Relaxed structures: Ir3In on amorphous Al2O3

The learned potential PET-MAD made the oxide and the electrode by melting and quenching. DFT then relaxed the atoms toward forces of 0.1 eV/Å.

A periodic stack of oxide and electrode (Al58In18Ir53O87), relaxed in r2SCAN:
216
Lattice="10.5 0 0 0 10.5 0 0 0 28.4438" pbc="T T T"
O 8.731 2.107 0.084
O 0.639 6.404 0.244
O 6.268 6.4 0.321
O 8.669 8.023 0.313
O 4.215 9.917 0.333
Al 1.435 2.725 0.395
O 8.874 5.504 0.435
Al 8.258 9.839 0.415
Al 4.565 1.043 0.633
O 3.236 2.256 0.585
O 0.018 3.679 1.022
Al 4.95 5.474 1.018
O 1.638 9.147 1.011
Al 7.288 7.456 1.249
O 0.818 1.19 1.368
O 3.339 6.092 1.353
O 6.788 9.081 1.458
Al 10.291 5.338 1.603
Al 8.988 2.027 1.85
O 8.398 0.331 1.925
O 5.665 1.111 2.008
O 7.648 3.149 2.408
O 5.625 4.74 2.421
Al 1.815 9.2 2.735
Al 6.755 10.283 2.736
O 0.974 5.915 2.818
O 7.242 6.737 2.87
Al 7.506 4.864 3.014
Al 2.661 6.211 2.958
Al 0.8 0.985 3.155
Al 6.275 2.292 3.166
O 9.248 5.209 3.195
O 10.013 2.205 3.312
O 2.489 0.205 3.395
O 0.206 9.731 3.421
O 2.576 7.856 3.634
O 3.185 4.868 3.945
O 5.909 9.131 4.022
O 7.04 0.989 4.125
Al 5.011 4.652 4.097
O 4.945 2.86 4.16
Al 10.468 5.841 4.299
Al 6.449 7.446 4.272
O 6.873 4.475 4.645
O 5.086 6.379 4.688
O 1.173 1.639 5.005
Al 10.329 2.768 4.959
O 0.257 7.4 5.103
Al 10.375 9.173 5.071
Al 2.411 0.438 5.188
O 0.628 4.399 5.204
Al 2.234 7.897 5.461
Al 2.414 4.585 5.555
Al 5.139 9.736 5.56
O 4.091 0.682 5.657
Al 7.626 1.027 5.806
O 8.814 2.484 5.799
O 7.357 7.505 5.776
O 1.53 9.496 5.769
O 8.965 9.895 5.824
Al 4.717 2.361 5.862
O 4.011 8.435 6.028
Al 7.536 3.736 6.149
O 2.653 6.284 6.138
O 3.538 3.543 6.313
Al 4.396 6.718 6.322
O 6.398 2.373 6.44
O 6.554 10.177 6.526
Al 7.794 8.944 6.8
O 8.06 5.009 7.142
Al 7.156 6.447 7.332
O 5.446 6.087 7.488
O 7.566 7.942 8.219
In 3.147 0.511 9.335
In 9.351 0.564 9.294
In 4.978 4.562 9.544
In 6.294 8.573 10.037
In 1.379 7.533 10.129
In 0.156 4.864 10.318
In 7.796 5.291 10.787
Ir 2.882 5.146 11.042
Ir 9.624 8.834 11.077
Ir 3.873 2.599 11.219
Ir 9.11 2.68 11.154
Ir 3.641 8.613 11.192
Ir 5.114 0.174 11.416
Ir 7.756 0.06 11.536
Ir 1.259 2.741 11.542
Ir 5.27 6.464 11.483
Ir 2.505 0.498 12.026
Ir 10.363 0.599 12.035
In 6.507 2.69 11.958
Ir 7.489 7.838 12.354
Ir 9.863 6.684 12.516
Ir 1.187 8.66 12.692
Ir 3.122 6.813 13.047
Ir 1.3 4.908 13.091
Ir 9.304 4.159 13.205
Ir 4.214 4.403 13.265
Ir 6.809 5.318 13.337
Ir 4.502 1.447 13.556
Ir 8.404 1.495 13.719
Ir 9.203 9.455 13.716
Ir 3.481 9.363 13.846
Ir 6.434 9.92 13.777
Ir 2.205 2.575 13.884
Ir 5.409 7.511 13.98
Ir 1.017 0.262 14.381
Ir 0.866 7.025 14.721
In 8.459 6.8 14.964
Ir 10.359 2.663 15.106
Ir 7.823 3.781 15.224
Ir 6.243 1.664 15.362
Ir 4.079 3.228 15.642
Ir 1.713 4.664 15.598
Ir 5.538 5.324 15.553
Ir 3.358 6.793 15.714
Ir 3.182 0.781 15.755
Ir 7.977 10.253 15.863
Ir 2.015 8.988 16.122
In 5.161 9.273 16.15
Ir 9.967 8.65 16.272
Ir 0.384 0.654 16.916
Ir 8.562 2 17.058
Ir 1.878 2.628 17.152
In 9.872 4.422 17.217
Ir 7.527 5.723 17.245
Ir 6.25 3.406 17.337
Ir 1.181 6.547 17.343
Ir 3.502 4.905 17.523
Ir 7.481 8.342 17.497
Ir 5.276 6.973 17.624
Ir 6.449 0.55 17.891
Ir 3.513 10.118 18.184
Ir 9.045 10.287 18.383
In 4.201 2.19 18.495
Ir 0.914 9.062 18.486
In 9.447 7.123 18.782
In 3.052 7.46 19.013
In 1.475 4.36 19.25
Ir 10.161 2.414 19.257
In 5.652 9.007 19.417
In 7.517 2.347 19.643
In 1.556 0.742 19.827
O 2.098 5.681 20.993
O 9.638 7.009 21.026
O 7.832 4.037 21.156
O 4.859 4.103 21.319
O 6.259 1.573 21.597
Al 6.482 4.928 21.641
O 6.717 6.612 21.646
Al 9.444 3.42 21.698
Al 0.601 6.339 21.735
O 7.239 8.933 21.809
Al 3.466 5.059 21.902
Al 8.281 7.502 22.003
Al 6.652 0.007 22.334
Al 5.454 2.812 22.512
O 0.045 4.785 22.512
Al 5.64 7.882 22.467
O 4.062 6.629 22.648
O 5.024 9.6 22.768
O 1.217 7.413 23.02
O 2.763 4.025 23.236
O 9.049 2.715 23.256
O 6.063 4.352 23.401
O 4.548 1.873 23.721
O 8.926 7.244 23.677
O 7.402 0.386 23.796
Al 1.063 4.417 23.91
Al 4.25 0.022 24.008
Al 2.729 6.872 23.954
O 6.284 7.363 24.054
O 2.582 0.54 24.397
Al 8.248 1.735 24.396
Al 2.865 2.468 24.375
Al 5.677 5.732 24.465
Al 0.025 7.269 24.561
O 1.183 2.89 24.772
O 1.313 5.925 24.85
O 3.089 8.424 24.898
Al 7.824 7.294 25.141
O 0.26 9.037 25.117
O 4.071 6.056 25.151
Al 1.883 9.695 25.329
O 5.123 0.105 25.549
O 9.527 1.084 25.515
O 7.004 2.218 25.694
Al 5.283 1.857 25.759
O 6.87 5.822 25.827
O 7.896 8.994 25.758
O 3.785 2.825 25.885
Al 9.419 9.88 26.015
Al 0.098 2.414 26.081
O 9.455 6.942 26.123
Al 4.096 7.505 26.129
Al 6.356 9.629 26.421
O 9.825 3.849 26.572
O 5.496 8.193 26.735
O 1.996 9.88 27.062
O 1.014 1.737 27.414
Al 6.453 5.245 27.401
Al 7.205 2.023 27.543
O 3.001 7.335 27.511
O 7.162 0.156 27.639
Al 3.771 3.282 27.614
O 5.323 1.979 27.668
O 7.283 3.821 27.787
O 9.785 10.01 27.77
O 4.781 4.716 27.869
Al 9.622 6.83 27.862
O 2.232 4.21 27.95
Al 9.064 3.844 28.105
Al 0.847 0.127 28.316
Al 2.26 5.923 28.286
Al 2.926 8.971 28.261

A periodic stack of oxide and electrode (Al58In18Ir53O87), relaxed in r2SCAN:
216
Lattice="10.5 0 0 0 10.5 0 0 0 28.0583" pbc="T T T"
O 9.507 0.641 0.02
O 2.202 1.705 0.216
O 6.853 2.239 0.199
O 6.576 7.326 0.439
O 1.877 9.691 0.512
Al 1.85 7.784 0.687
Al 7.904 0.92 0.796
O 3.785 7.881 0.782
Al 10.485 9.78 0.811
O 4.849 3.483 0.88
Al 6.695 3.954 1.003
O 0.051 3.036 1.068
Al 1.14 4.564 1.335
Al 2.067 0.673 1.591
O 0.188 8.122 1.597
O 1.869 6.253 1.659
O 10.096 5.146 2.117
O 6.352 5.378 2.213
Al 6.913 7.038 2.205
O 0.508 0.332 2.289
Al 3.841 3.141 2.265
O 8.226 0.495 2.418
O 7.721 3.455 2.355
Al 9.457 3.492 2.369
Al 4.193 8.116 2.46
O 3.373 1.395 2.664
O 2.368 4.06 2.659
Al 10.203 6.812 2.696
O 5.888 8.343 2.942
O 8.447 7.088 3.119
Al 2.394 5.748 3.343
O 3.892 6.651 3.319
Al 9.647 0.647 3.41
O 3.306 9.28 3.464
O 4.802 3.553 3.704
Al 6.691 4.309 3.748
O 9.735 2.457 3.819
Al 3.845 0.387 4.018
O 0.891 6.43 4.057
Al 5.982 9 4.646
O 5.533 0.254 4.695
O 8.566 4.874 4.708
O 9.732 10.044 4.706
O 7.064 2.854 4.848
O 6.295 5.859 4.816
Al 4.638 6.403 4.925
Al 8.061 6.611 4.92
Al 3.615 3.589 5.069
Al 8.794 3.189 5.154
O 3.306 5.284 5.234
O 7.402 8.352 5.321
O 2.077 2.772 5.419
Al 2.912 8.827 5.381
O 2.878 0.113 5.503
O 4.586 8.123 5.452
Al 6.082 1.728 5.738
Al 0.629 6.571 5.821
O 9.502 7.298 5.886
Al 8.956 9.09 5.897
O 4.442 2.341 6.085
O 1.8 7.833 6.218
Al 2.896 1.515 6.598
O 9.637 2.582 6.641
Al 0.875 3.22 6.697
O 0.523 4.973 6.683
O 6.974 1.829 7.23
O 8.672 10.123 7.258
Al 8.612 1.286 7.742
O 1.883 2.252 7.821
In 9.484 5.034 8.312
In 4.245 9.935 8.582
In 6.145 3.432 8.706
In 1.491 7.927 8.975
Ir 6.924 10.024 9.398
Ir 5.697 7.668 9.742
In 3.067 1.991 9.774
Ir 4.49 5.374 9.785
Ir 7.382 5.72 9.765
Ir 8.682 1.554 10.23
Ir 9.988 6.596 10.373
Ir 10.021 9.504 10.414
Ir 1.907 5.553 10.472
Ir 5.681 1.589 10.586
Ir 10.137 3.759 10.686
Ir 7.979 8.091 10.748
Ir 2.205 9.845 10.708
Ir 0.583 1.368 10.864
Ir 3.582 7.512 11.085
Ir 5.021 9.694 11.232
Ir 7.275 3.583 11.321
Ir 2.002 3.346 11.836
Ir 7.505 0.012 11.873
Ir 5.727 6.093 11.93
Ir 4.655 3.703 12.049
Ir 1.175 7.71 12.087
Ir 8.337 5.9 12.308
Ir 0.348 5.296 12.768
Ir 2.989 5.696 12.857
In 10.24 10.199 12.981
In 9.265 2.846 13.068
Ir 3.185 9.173 13.077
In 3.378 1.365 13.246
Ir 6.191 1.829 13.177
Ir 7.431 8.178 13.241
Ir 6.575 4.346 13.735
Ir 9.855 7.541 13.837
Ir 5.587 9.81 13.816
Ir 1.586 3.446 14.3
Ir 7.981 0.333 14.491
In 5.121 6.776 14.452
Ir 4.041 4.107 14.792
Ir 8.022 6.136 15.037
Ir 10.344 1.662 15.267
In 1.449 9.874 15.271
Ir 10.062 4.397 15.45
In 2.154 6.01 15.419
Ir 7.951 2.757 15.466
Ir 3.953 8.85 15.558
Ir 5.461 2.182 15.677
Ir 8.451 8.637 15.837
Ir 2.678 1.847 15.959
Ir 10.323 6.93 16.301
Ir 6.19 9.986 16.313
Ir 6.16 4.689 16.355
Ir 6.469 7.264 16.865
Ir 8.537 0.556 17.034
Ir 2.115 7.897 17.334
Ir 4.094 3.553 17.443
Ir 9.495 3.003 17.575
Ir 10.355 9.207 17.579
Ir 4.563 0.953 17.677
In 8.464 5.492 17.821
Ir 2.317 10.377 17.906
In 1.538 3.615 18.078
In 4.187 6.147 18.063
Ir 4.53 8.9 18.116
In 6.825 2.534 18.192
In 7.455 8.997 18.646
In 0.157 1.06 18.969
In 0.326 7.054 19.277
Al 3.392 10.477 20.229
O 7.592 8.406 20.823
O 4.225 1.559 20.863
O 7.267 0.847 21.034
O 1.659 2.654 21.091
O 1.993 10.057 21.165
O 9.741 0.72 21.302
O 4.715 9.707 21.373
Al 8.542 2.037 21.622
O 9.312 3.628 21.631
Al 8.394 9.851 21.56
Al 5.591 0.748 21.657
Al 3.289 2.79 21.678
O 3.894 4.46 21.748
O 5.273 7.053 21.94
Al 7.097 7.075 21.887
Al 0.548 10.185 22.018
Al 0.514 3.445 22.096
O 6.989 5.221 22.187
O 9.857 8.864 22.219
Al 5.208 5.339 22.398
Al 4.416 8.477 22.565
O 1.365 4.728 22.956
O 5.705 1.277 23.295
O 7.968 2.409 23.271
Al 8.099 4.22 23.307
O 7.953 10.072 23.266
O 3.456 2.752 23.534
O 7.732 7.426 23.48
O 2.965 8.527 23.624
O 0.314 2.62 23.731
Al 3.002 4.496 23.666
O 0.78 10.436 23.78
Al 9.032 8.649 23.862
O 5.353 8.795 24.049
O 4.612 5.286 24.079
Al 7.405 0.987 24.239
O 9.418 4.93 24.276
Al 1.479 8.977 24.483
Al 4.67 1.88 24.622
Al 0.494 4.2 24.601
Al 0.118 1.267 24.794
O 0.04 7.995 24.75
Al 6.693 7.984 24.836
O 7.15 4.355 24.967
Al 3.932 9.297 25.094
O 2.095 4.793 25.235
O 3.707 0.563 25.27
O 9.001 0.773 25.324
O 8.066 8.819 25.536
O 6.282 0.955 25.629
Al 5.511 4.921 25.608
O 4.873 3.205 25.997
Al 8.684 4.56 25.968
O 6.333 6.66 25.976
O 2.33 9.273 25.992
O 1.161 1.401 26.184
O 10.176 3.595 26.264
Al 10.402 7.468 26.451
O 5.014 8.833 26.519
O 9.121 6.273 26.652
Al 8.754 10.093 26.693
Al 2.607 0.478 26.847
Al 2.476 5.453 26.802
O 4.205 5.861 26.871
Al 5.791 10.379 26.92
O 1.457 6.923 27.162
Al 7.516 6.465 27.296
O 9.981 8.914 27.309
Al 0.783 2.668 27.496
Al 4.942 7.362 27.537
Al 5.184 2.38 27.564
O 7.373 4.74 27.587
O 4.477 0.762 27.697
O 1.816 4.224 27.817
O 7.265 10.108 27.79

A periodic stack of oxide and electrode (Al58In18Ir53O87), relaxed in r2SCAN:
216
Lattice="10.5 0 0 0 10.5 0 0 0 28.6245" pbc="T T T"
O 8.348 8.063 0.139
O 0.613 0.407 0.36
O 6.075 10.238 0.381
O 5.764 7.104 0.524
O 8.277 1.576 0.573
Al 6.503 5.541 0.649
Al 6.668 8.573 0.724
Al 9.471 6.835 0.787
Al 2.134 1.08 1.334
Al 9.811 1.129 1.276
Al 3.46 5.715 1.255
O 5.004 4.675 1.358
Al 1.998 8.403 1.501
O 8.063 5.955 1.619
O 0.489 7.34 1.748
Al 7.109 0.603 1.78
O 3.134 2.41 2.053
O 3.25 7.303 2.242
O 6.034 1.88 2.253
Al 4.815 3.065 2.309
O 2.219 4.897 2.341
O 2.313 10.01 2.279
O 0.627 1.773 2.427
O 6.987 9.271 2.384
O 8.897 0.517 2.698
Al 1.113 6.119 3.004
Al 8.338 5.662 3.292
O 10.084 5.343 3.363
Al 2.439 3.302 3.461
Al 10.181 1.006 3.795
O 4.189 3.799 3.854
O 7.961 4.095 3.996
Al 6.928 8.592 3.987
Al 2.361 10.38 4.023
Al 3.649 7.443 4.091
O 8.135 7.179 4.203
O 5.516 7.553 4.246
O 1.763 7.042 4.364
O 2.755 1.526 4.513
Al 9.964 4.057 4.607
O 0.647 10.206 4.568
O 1.308 3.99 4.728
O 3.414 9.163 4.719
O 9.876 2.289 4.902
O 6.991 9.82 5.312
Al 4.436 4.47 5.446
O 3.924 6.183 5.452
O 5.529 1.997 5.656
Al 7.518 3.985 5.727
Al 3.833 1.778 5.929
Al 8.702 6.835 5.901
O 6.068 4.985 5.962
O 9.035 5.071 5.956
Al 5.575 6.82 5.958
Al 1.306 7.083 6.103
O 10.123 7.823 6.105
Al 6.843 1.025 6.226
Al 0.269 9.515 6.222
O 7.968 2.432 6.511
O 3.36 3.453 6.452
Al 1.656 4.031 6.537
Al 3.496 9.266 6.55
Al 9.734 1.982 6.723
O 7.222 7.384 6.667
O 1.824 8.7 6.734
O 4.953 8.332 6.857
O 9.889 0.274 6.954
O 3.605 0.432 7.025
O 1.487 5.676 7.026
Al 6.608 9.027 7.015
O 0.436 3.078 7.295
O 6.882 0.077 7.7
In 4.049 0.502 9.337
In 3.284 6.109 9.484
In 5.689 4.123 9.614
In 0.098 4.538 9.571
In 8.274 0.344 9.751
Ir 8.296 3.048 10.247
Ir 5.866 6.801 10.343
In 0.671 8.617 10.316
Ir 8.213 5.599 10.398
Ir 3.359 8.639 10.53
Ir 6.053 9.332 10.572
Ir 6.056 1.665 10.704
Ir 8.502 8.341 10.711
Ir 10.495 2.248 11.116
Ir 2.317 4.127 11.095
Ir 2.002 0.538 11.183
Ir 4.081 2.643 12.068
Ir 9.957 6.6 12.146
Ir 4.41 0.022 12.189
Ir 4.669 5.245 12.232
Ir 10.03 10.297 12.183
In 2.273 6.602 12.287
In 7.025 3.94 12.435
Ir 7.213 6.736 12.567
Ir 4.839 7.92 12.584
Ir 0.455 4.235 12.799
Ir 7.511 9.559 12.843
Ir 1.256 1.794 13.392
In 2.018 9.53 13.441
Ir 6.285 1.423 13.455
In 8.98 2.013 13.458
Ir 9.646 8.37 14.001
Ir 3.617 1.37 14.341
Ir 4.987 3.601 14.315
In 8.781 5.339 14.343
Ir 0.789 6.434 14.523
Ir 5.368 6.231 14.559
Ir 5.351 9.699 14.566
Ir 10.424 0.122 14.915
Ir 3.308 7.73 14.88
Ir 7.312 7.965 14.947
Ir 0.552 3.792 15.279
Ir 7.753 0.15 15.354
Ir 7.396 3.235 15.412
In 2.967 4.932 15.352
Ir 5.54 1.423 16.137
Ir 1.696 1.594 16.084
Ir 1.098 8.518 16.115
Ir 3.394 10.056 16.297
Ir 9.475 1.933 16.549
Ir 7.038 5.849 16.528
Ir 9.275 7.241 16.5
Ir 5.356 8.001 16.591
Ir 5.25 4.036 16.867
Ir 9.272 4.595 16.995
Ir 1.035 5.842 17.146
Ir 9.497 9.814 17.247
Ir 3.016 7.465 17.561
Ir 7.342 0.642 17.958
Ir 1.046 3.319 17.952
Ir 3.244 4.847 18.144
Ir 7.465 8.548 18.346
Ir 2.641 1.362 18.429
In 7.447 3.321 18.399
Ir 1.704 9.525 18.392
Ir 4.91 2.119 18.476
In 4.937 9.852 18.646
In 5.505 6.339 18.785
In 10.168 7.735 19.02
In 10.393 1.088 19.077
In 1.207 5.431 19.903
O 8.987 0.602 20.632
Al 8.151 9.377 20.819
O 9.887 8.773 21.539
Al 7.868 1.541 21.618
O 2.6 6.111 21.731
O 6.634 2.824 21.753
O 2.334 9.415 21.841
O 4.485 0.807 21.929
O 7.039 10.449 21.915
O 4.874 8.238 21.991
O 0.965 1.146 22.088
O 6.293 5.364 22.076
O 7.678 7.893 22.058
O 3.252 3.012 22.187
O 9.148 5.492 22.208
Al 3.089 7.817 22.199
Al 0.646 9.819 22.171
Al 2.761 1.009 22.29
Al 4.989 2.514 22.283
Al 9.321 7.256 22.334
O 8.948 2.745 22.434
Al 7.694 4.335 22.445
Al 6.187 7.038 22.408
Al 5.453 9.915 22.473
Al 2.532 4.602 22.727
Al 0.109 2.497 22.942
O 0.817 4.143 23.14
O 10.356 6.986 23.849
Al 9.915 5.212 23.928
O 2.857 7.555 23.947
O 0.562 9.555 23.92
O 2.801 0.8 24.095
O 5.193 2.442 24.076
O 7.996 4.788 24.243
O 3.49 4.926 24.216
O 5.87 7.04 24.21
O 5.265 10.007 24.214
O 0.202 1.902 24.605
Al 1.198 7.953 24.736
Al 4.174 6.534 24.826
Al 1.303 0.32 24.939
Al 4.381 1.005 24.955
Al 4.53 3.745 25.109
Al 6.902 5.86 25.154
O 10.262 4.682 25.665
O 5.431 5.092 25.751
Al 5.399 9.073 25.761
O 3.684 2.495 26.005
O 1.866 9.221 25.985
Al 0.054 2.886 26.098
O 1.571 6.714 26.136
O 4.247 7.714 26.22
O 8.138 6.448 26.333
O 4.623 0.034 26.481
O 6.936 8.881 26.457
O 1.191 1.055 26.616
Al 8.42 8.209 26.936
O 9.927 9.051 26.886
O 9.031 3.033 27
Al 8.919 4.934 27.019
Al 2.681 7.784 27.06
Al 2.496 2.145 27.197
O 1.421 3.568 27.23
Al 1.247 5.4 27.303
Al 0.859 9.864 27.463
O 6.012 2.18 27.652
Al 5.056 0.803 28.003
Al 7.585 2.709 27.999
O 7.452 4.521 28.164
O 10.135 5.722 28.162
O 2.662 6.056 28.315
O 2.054 8.753 28.423
O 3.266 1.209 28.491

A periodic stack of oxide and electrode (Al58In18Ir53O87), relaxed in r2SCAN:
216
Lattice="10.5 0 0 0 10.5 0 0 0 27.8497" pbc="T T T"
O 8.408 0.4 0.16
O 8.243 3.012 0.355
Al 5.071 5.145 0.369
Al 7.829 7.058 0.53
O 5.511 3.385 0.597
O 6.066 6.523 0.674
O 3.35 5.239 0.838
O 4.722 0.717 0.967
O 3.942 8.507 0.968
Al 2.306 7.574 1.107
Al 3.062 10.156 1.131
O 0.829 6.387 1.173
Al 0.879 2.093 1.331
O 7.173 8.558 1.513
Al 7.062 3.186 1.589
O 1.724 3.498 1.817
Al 5.477 8.042 1.839
O 1.61 9.116 1.759
Al 8.651 0.693 1.861
O 2.294 1.111 1.89
O 8.594 6.699 2.184
O 7.093 1.491 2.354
O 9.997 1.786 2.389
Al 2.329 5.071 2.412
O 9.39 9.769 2.536
Al 5.506 0.731 2.556
Al 10.268 6.283 2.617
O 6.903 4.441 2.739
O 2.806 6.781 2.688
Al 8.384 8.395 2.845
O 5.394 9.556 3.04
Al 2.859 2.462 3.051
O 3.504 4.124 3.431
O 5.376 7.013 3.4
Al 0.778 9.117 3.393
O 4.456 1.667 3.62
O 0.769 5.232 3.625
O 10.126 7.708 3.742
Al 6.612 5.751 3.828
Al 10.477 1.468 4.067
Al 3.518 7.322 4.23
O 1.574 2.223 4.287
O 2.252 8.623 4.373
O 7.607 8.372 4.476
O 0.438 10.356 4.599
Al 5.922 9.048 4.676
O 8.936 1.28 4.959
O 8.046 5.822 5.007
Al 4.065 4.507 5.071
O 5.756 4.965 5.241
O 2.953 5.899 5.306
Al 9.107 7.332 5.276
O 6.079 0.188 5.43
Al 4.804 1.596 5.422
Al 1.197 5.335 5.372
O 4.438 8.439 5.467
Al 2.904 9.423 5.811
O 6.472 2.576 5.935
O 3.746 3.014 5.921
Al 7.322 4.225 5.868
O 3.284 0.637 5.964
Al 7.495 1.146 5.971
Al 2.108 2.161 6.027
Al 9.879 0.03 6.117
O 0.107 6.494 6.149
O 1.154 3.838 6.341
O 9.63 8.741 6.324
O 0.483 1.427 6.669
O 8.761 3.803 6.776
O 1.819 8.95 7.141
O 8.438 0.355 7.246
Al 10.292 3.038 7.22
Al 0.372 7.879 7.289
In 5.582 9.193 8.961
Ir 8.308 9.695 9.015
In 9.269 5.193 9.074
In 1.585 9.963 9.149
Ir 2.62 2.216 9.32
In 5.377 2.227 9.256
In 2.168 6.424 9.297
Ir 7.604 7.294 9.591
Ir 10.415 2.771 9.703
Ir 4.057 4.505 9.75
Ir 10.284 7.737 9.708
Ir 4.968 6.898 10.128
Ir 7.917 2.801 10.189
Ir 6.6 4.867 10.16
Ir 3.805 0.227 10.651
Ir 6.763 0.437 10.802
Ir 1.627 4.157 10.804
Ir 9.327 0.832 11.083
Ir 3.01 8.131 11.314
Ir 1.427 1.275 11.373
Ir 8.443 8.852 11.476
Ir 3.691 2.919 11.774
Ir 5.382 8.943 11.9
Ir 0.789 6.3 11.998
Ir 6.934 6.66 12.009
Ir 3.38 5.572 12.088
In 0.537 9.1 12.07
In 9.038 4.4 12.239
Ir 5.165 1.048 12.722
Ir 7.575 2.084 12.684
Ir 5.857 4.309 12.66
Ir 2.941 9.973 13.18
Ir 10.332 2.09 13.314
Ir 9.174 6.843 13.373
Ir 8.982 10.386 13.555
Ir 2.667 7.433 13.732
Ir 2.292 1.96 13.756
Ir 7.029 8.599 13.808
Ir 3.809 4.093 14.21
In 1.011 4.607 14.253
Ir 5.885 2.561 14.712
In 6.469 5.958 14.756
Ir 4.79 0.151 15.03
In 0.843 10.167 14.951
In 8.536 2.853 15.278
Ir 0.763 7.096 15.421
Ir 7.383 0.383 15.471
Ir 9.124 5.541 15.572
In 8.897 8.399 15.789
Ir 3.21 8.736 15.837
Ir 3.177 5.996 15.869
Ir 3.485 2.112 15.984
Ir 0.904 2.332 15.993
Ir 5.88 8.66 16.106
Ir 4.989 4.157 16.659
Ir 5.798 1.609 17.211
Ir 5.224 6.61 17.176
Ir 9.626 0.972 17.342
Ir 7.352 5.033 17.402
Ir 9.686 3.711 17.519
Ir 1.608 10.441 17.513
In 1.742 4.65 17.718
Ir 7.511 9.947 17.823
Ir 9.836 6.364 17.859
In 1.801 7.728 17.905
In 4.3 10.107 18.067
Ir 9.903 9.052 18.198
Ir 1.051 2.167 18.624
In 3.783 2.694 18.735
In 7.37 7.44 18.742
In 7.727 2.359 18.823
O 9.727 6.462 20.094
Al 10.158 8.163 20.523
O 0.546 1.129 20.645
O 8.122 2.181 21.036
O 3.342 0.441 21.129
O 1.377 8.579 21.097
Al 1.658 10.376 21.151
Al 9.504 5.229 21.316
Al 9.818 2.004 21.504
O 10.442 3.696 21.537
O 7.757 4.796 21.515
O 5.303 3.166 21.621
Al 3.912 1.982 21.733
O 9.113 8.779 21.731
Al 7.041 3.243 21.982
O 1.145 6.032 21.996
O 6.477 7.568 21.975
O 2.913 3.432 22.122
Al 1.434 4.319 22.304
Al 2.275 7.407 22.316
O 3.708 6.079 22.427
O 3.752 8.519 22.519
Al 4.424 4.457 22.633
Al 7.674 8.798 22.66
Al 7.49 6.207 22.798
O 9.274 6.005 22.918
O 1.705 0.045 22.968
Al 4.972 7.258 22.951
O 9.7 1.341 23.225
Al 3.459 10.132 23.172
O 4.35 1.181 23.325
O 5.994 5.335 23.255
O 7.146 10.302 23.255
O 6.961 2.487 23.686
Al 8.045 1.069 23.937
Al 0.256 6.249 23.867
O 0.986 4.559 23.983
O 1.465 7.61 24.023
Al 0.617 0.72 24.139
O 7.713 7.66 24.062
O 4.558 3.783 24.338
Al 5.293 2.194 24.413
O 5.15 7.114 24.78
O 3.408 9.524 24.899
O 1.254 2.101 25.09
Al 5.395 5.3 25.063
Al 0.546 3.709 25.423
O 10.058 6.131 25.507
Al 6.757 7.639 25.538
Al 1.846 8.648 25.478
O 0.865 10.171 25.556
O 8.345 0.79 25.665
O 7.026 5.637 25.8
O 9.337 3.473 25.859
O 5.109 1.399 26.027
Al 4.471 10.155 26.146
Al 8.675 5.142 26.175
O 6.046 9.383 26.176
O 4.435 4.981 26.548
Al 1.701 1.131 26.559
O 1.257 4.687 26.75
O 7.981 8.122 26.849
Al 7.703 9.899 26.764
Al 8.987 1.954 27.035
O 1.658 7.619 26.977
O 2.972 2.574 27.201
Al 2.876 4.343 27.226
Al 0.366 6.275 27.2
O 2.952 10.463 27.182
O 0.312 1.693 27.56
Al 4.608 2.055 27.652
O 9.087 5.89 27.712
